Relaxed structures from a DFT study of NH3 adsorbed on bare InP(110)

They can include metastable forms and reference structures, such as a clean host or a free molecule. Learned potentials proposed many of the starting structures, and made any amorphous part.

A slab (H3In30NP30), relaxed in r2SCAN+rVV10 with the first 24 atoms held:
64
Lattice="12.4857 0 0 0 11.7716 0 0 0 26" pbc="T T F"
P 2.082 1.655 5
P 6.243 1.657 5.001
P 10.404 1.655 5
P 2.081 7.543 5.002
P 6.243 7.545 5.001
P 10.405 7.543 5.002
In 0 0.414 5.651
In 4.163 0.413 5.651
In 8.323 0.413 5.651
In 0 6.3 5.651
In 4.162 6.301 5.651
In 8.323 6.301 5.651
In 2.083 2.927 7.23
In 6.243 2.928 7.231
In 10.403 2.927 7.23
In 2.08 8.813 7.234
In 6.243 8.815 7.232
In 10.406 8.813 7.234
P 0 4.403 7.308
P 4.162 4.407 7.311
P 8.323 4.407 7.311
P 0 10.293 7.313
P 4.161 10.292 7.313
P 8.325 10.292 7.313
In 0 0.018 9.391
In 4.162 0.028 9.382
In 8.324 0.017 9.391
P 2.079 1.518 9.394
P 6.247 1.518 9.394
P 10.405 1.518 9.396
In 4.163 5.883 9.393
In 8.326 5.886 9.395
In 12.484 5.882 9.392
P 2.079 7.378 9.381
P 6.245 7.38 9.38
P 10.406 7.387 9.391
P 4.163 10.308 11.427
P 0.018 4.405 11.481
P 4.163 4.391 11.475
P 8.308 4.405 11.481
In 2.096 8.829 11.505
In 6.229 8.829 11.504
In 10.406 8.825 11.533
P 0.003 10.296 11.469
P 8.322 10.295 11.469
In 2.092 2.893 11.584
In 6.233 2.893 11.584
In 10.406 2.943 11.556
In 0.006 0.42 13.135
In 8.321 0.42 13.135
In 4.163 6.295 13.109
In 8.337 6.311 13.122
In 12.476 6.311 13.122
In 4.164 0.228 13.322
P 2.088 7.554 13.75
P 6.238 7.554 13.749
P 2.095 1.621 13.796
P 6.232 1.622 13.795
P 10.406 1.656 13.777
P 10.406 7.565 13.781
H 3.356 9.754 14.878
H 4.985 9.753 14.867
N 4.171 10.362 14.976
H 4.178 10.726 15.924
